Relaxed structures: F-43m BAs(100) on I-42m Ag2BaGeS4(001)

4 cells of BAs(100) on 1 of Ag2BaGeS4(001), with [01-1] along [010]; the film is strained by +0.8% and +0.8% in the plane and −0.4% along its normal. The learned potential PET-MAD placed the film on the substrate, for up to three pairs of terminations. DFT then relaxed up to 6 Å on each side of the interface, with the rest of the substrate held and the rest of the film rigid, and the same atoms of each slab alone.

The strained slab of F-43m BAs(100) alone (40 As and 40 B atoms), relaxed in r2SCAN+rVV10:
80
Lattice="6.8125 0 0 0 6.8125 0 0 0 38.4" pbc="T T F"
As 5.248 2.176 7.215
As 5.368 5.582 7.306
B 5.897 0.49 8.275
B 5.896 3.862 8.275
B 2.545 1.35 8.782
B 2.545 3.002 8.781
As 0.793 0.518 9.445
As 0.793 3.834 9.445
As 4.218 0.494 9.553
As 4.219 3.856 9.554
B 0.849 5.582 10.611
B 0.801 2.176 10.739
B 4.182 5.581 10.714
B 4.285 2.175 10.805
As 2.524 2.175 11.924
As 2.499 5.581 11.894
As 5.936 5.581 11.861
As 5.955 2.175 11.957
B 2.524 0.472 13.1
B 5.931 0.472 13.1
B 2.524 3.878 13.1
B 5.931 3.878 13.1
As 0.821 0.472 14.29
As 4.227 0.472 14.29
As 0.821 3.878 14.29
As 4.227 3.878 14.29
B 0.821 2.175 15.481
B 4.227 2.175 15.481
B 0.821 5.581 15.481
B 4.227 5.581 15.481
As 2.524 2.175 16.672
As 5.931 2.175 16.672
As 2.524 5.581 16.672
As 5.931 5.581 16.672
B 2.524 0.472 17.863
B 5.931 0.472 17.863
B 2.524 3.878 17.863
B 5.931 3.878 17.863
As 0.821 0.472 19.054
As 4.227 0.472 19.054
As 0.821 3.878 19.054
As 4.227 3.878 19.054
B 0.821 2.175 20.245
B 4.227 2.175 20.245
B 0.821 5.581 20.245
B 4.227 5.581 20.245
As 2.524 2.175 21.435
As 5.931 2.175 21.435
As 2.524 5.581 21.435
As 5.931 5.581 21.435
B 2.524 0.472 22.626
B 5.931 0.472 22.626
B 2.524 3.878 22.626
B 5.931 3.878 22.626
As 0.821 0.472 23.817
As 4.227 0.472 23.817
As 0.821 3.878 23.817
As 4.227 3.878 23.817
B 0.821 2.175 25.008
B 4.227 2.175 25.008
B 0.821 5.581 25.008
B 4.227 5.581 25.008
As 5.932 2.19 26.137
As 5.932 5.573 26.138
As 2.527 2.194 26.249
As 2.527 5.566 26.248
B 5.931 0.477 27.243
B 5.931 3.883 27.304
B 2.526 0.473 27.427
B 2.526 3.881 27.544
As 0.771 0.474 28.538
As 4.284 0.474 28.541
As 0.713 3.883 28.676
As 4.342 3.881 28.681
B 0.112 2.111 29.543
B 4.94 2.109 29.544
B 0.101 5.652 29.544
B 4.949 5.651 29.544
As 5.935 1.736 31.284
As 5.932 6.036 31.291

The interface (12 Ag, 40 As, 40 B, 6 Ba, 6 Ge and 24 S atoms), relaxed in r2SCAN+rVV10:
128
Lattice="6.8125 0 0 0 6.8125 0 0 0 61.44" pbc="T T F"
S 1.258 1.415 6.787
S 5.536 5.429 6.774
Ag 6.803 3.42 6.87
Ge 6.805 0.008 7.952
Ba 3.406 3.408 8.213
S 5.498 1.253 9.285
S 1.311 5.57 9.268
Ag 0 3.415 9.974
Ag 3.403 0 10.083
S 2.094 2.119 10.857
S 4.715 4.698 10.858
Ba 0 0 12.087
Ge 3.406 3.406 12.087
S 4.7 2.113 13.338
S 2.113 4.7 13.338
Ag 3.406 0 14.088
Ag 0 3.406 14.088
S 1.293 1.293 14.837
S 5.519 5.519 14.837
Ge 0 0 16.088
Ba 3.406 3.406 16.088
S 5.519 1.293 17.339
S 1.293 5.519 17.339
Ag 3.406 0 18.088
Ag 0 3.406 18.088
S 2.113 2.113 18.837
S 4.7 4.7 18.837
Ba 0 0 20.088
Ge 3.406 3.406 20.088
S 4.7 2.113 21.339
S 2.113 4.7 21.339
Ag 3.406 0 22.089
Ag 0 3.406 22.089
S 1.293 1.293 22.838
S 5.519 5.519 22.838
Ge 0 0 24.089
Ba 3.406 3.406 24.089
S 1.328 5.551 25.342
S 5.569 1.313 25.364
Ag 0.087 3.394 26.035
Ag 3.378 0.137 26.107
S 4.714 4.768 26.622
S 2.13 2.162 27.064
Ge 3.628 3.477 28.07
Ba -0.001 6.69 28.101
S 5.181 2.35 29.098
S 2.705 5.107 29.321
Ag 3.629 1.183 30.557
B 2.254 4.666 31.136
B 0.58 4.629 31.541
As 6.544 2.926 32.194
As 3.015 3.043 32.21
As 6.525 6.378 32.164
As 3.009 6.292 32.254
B 4.788 3.015 33.339
B 4.787 6.308 33.356
B 1.385 2.953 33.469
B 1.363 6.403 33.469
As 4.772 1.26 34.544
As 4.803 4.662 34.616
As 1.366 1.271 34.657
As 1.381 4.679 34.662
B 3.087 1.261 35.798
B 6.465 1.266 35.796
B 3.094 4.67 35.814
B 6.489 4.667 35.822
As 3.081 2.966 36.999
As 6.487 2.966 36.999
As 3.081 6.373 36.999
As 6.487 6.373 36.999
B 1.378 2.966 38.19
B 4.784 2.966 38.19
B 1.378 6.373 38.19
B 4.784 6.373 38.19
As 1.378 1.263 39.381
As 4.784 1.263 39.381
As 1.378 4.67 39.381
As 4.784 4.67 39.381
B 3.081 1.263 40.572
B 6.487 1.263 40.572
B 3.081 4.67 40.572
B 6.487 4.67 40.572
As 3.081 2.966 41.763
As 6.487 2.966 41.763
As 3.081 6.373 41.763
As 6.487 6.373 41.763
B 1.378 2.966 42.954
B 4.784 2.966 42.954
B 1.378 6.373 42.954
B 4.784 6.373 42.954
As 1.378 1.263 44.145
As 4.784 1.263 44.145
As 1.378 4.67 44.145
As 4.784 4.67 44.145
B 3.081 1.263 45.335
B 6.487 1.263 45.335
B 3.081 4.67 45.335
B 6.487 4.67 45.335
As 3.081 2.966 46.526
As 6.487 2.966 46.526
As 3.081 6.373 46.526
As 6.487 6.373 46.526
B 1.378 2.966 47.717
B 4.784 2.966 47.717
B 1.378 6.373 47.717
B 4.784 6.373 47.717
As 1.378 1.263 48.908
As 4.784 1.263 48.908
As 1.378 4.67 48.908
As 4.784 4.67 48.908
B 3.081 1.263 50.101
B 6.488 1.261 50.073
B 3.082 4.669 50.148
B 6.488 4.669 50.05
As 6.491 2.99 51.22
As 6.491 6.353 51.222
As 3.084 2.926 51.335
As 3.084 6.416 51.336
B 1.318 2.848 52.458
B 4.85 2.848 52.458
B 1.32 6.487 52.462
B 4.85 6.486 52.459
As 1.32 4.67 53.609
As 4.846 4.669 53.608
As 0.995 1.263 53.792
As 5.173 1.263 53.786
B 3.083 4.675 54.409
B 6.489 4.675 54.713

The strained slab of F-43m BAs(100) alone (40 As and 40 B atoms), relaxed in r2SCAN+rVV10:
80
Lattice="6.8125 0 0 0 6.8125 0 0 0 38.4" pbc="T T F"
B 3.947 4.657 7.607
B 5.638 4.657 7.606
As 3.127 2.917 8.217
As 6.458 2.917 8.216
As 3.127 6.397 8.217
As 6.458 6.397 8.216
B 1.386 2.985 9.376
B 1.386 6.33 9.376
B 4.793 2.942 9.483
B 4.793 6.372 9.483
As 1.386 1.251 10.593
As 1.386 4.657 10.626
As 4.792 1.251 10.687
As 4.792 4.657 10.7
B 3.077 1.251 11.83
B 6.508 1.251 11.83
B 3.081 4.657 11.843
B 6.504 4.657 11.843
As 3.089 2.954 13.031
As 6.495 2.954 13.031
As 3.089 6.36 13.031
As 6.495 6.36 13.031
B 1.386 2.954 14.222
B 4.792 2.954 14.222
B 1.386 6.36 14.222
B 4.792 6.36 14.222
As 1.386 1.251 15.413
As 4.792 1.251 15.413
As 1.386 4.657 15.413
As 4.792 4.657 15.413
B 3.089 1.251 16.603
B 6.495 1.251 16.603
B 3.089 4.657 16.603
B 6.495 4.657 16.603
As 3.089 2.954 17.794
As 6.495 2.954 17.794
As 3.089 6.36 17.794
As 6.495 6.36 17.794
B 1.386 2.954 18.985
B 4.792 2.954 18.985
B 1.386 6.36 18.985
B 4.792 6.36 18.985
As 1.386 1.251 20.176
As 4.792 1.251 20.176
As 1.386 4.657 20.176
As 4.792 4.657 20.176
B 3.089 1.251 21.367
B 6.495 1.251 21.367
B 3.089 4.657 21.367
B 6.495 4.657 21.367
As 3.089 2.954 22.558
As 6.495 2.954 22.558
As 3.089 6.36 22.558
As 6.495 6.36 22.558
B 1.386 2.954 23.748
B 4.792 2.954 23.748
B 1.386 6.36 23.748
B 4.792 6.36 23.748
As 1.386 1.251 24.939
As 4.792 1.251 24.939
As 1.386 4.657 24.939
As 4.792 4.657 24.939
B 6.496 1.249 26.105
B 3.09 1.25 26.132
B 6.496 4.657 26.082
B 3.09 4.656 26.18
As 6.499 2.977 27.251
As 6.5 6.34 27.253
As 3.092 2.913 27.367
As 3.092 6.404 27.367
B 1.326 2.835 28.49
B 4.858 2.835 28.489
B 1.328 6.474 28.493
B 4.859 6.474 28.491
As 1.328 4.658 29.64
As 4.854 4.657 29.639
As 1.004 1.25 29.823
As 5.181 1.25 29.817
B 3.091 4.662 30.441
B 6.497 4.662 30.744
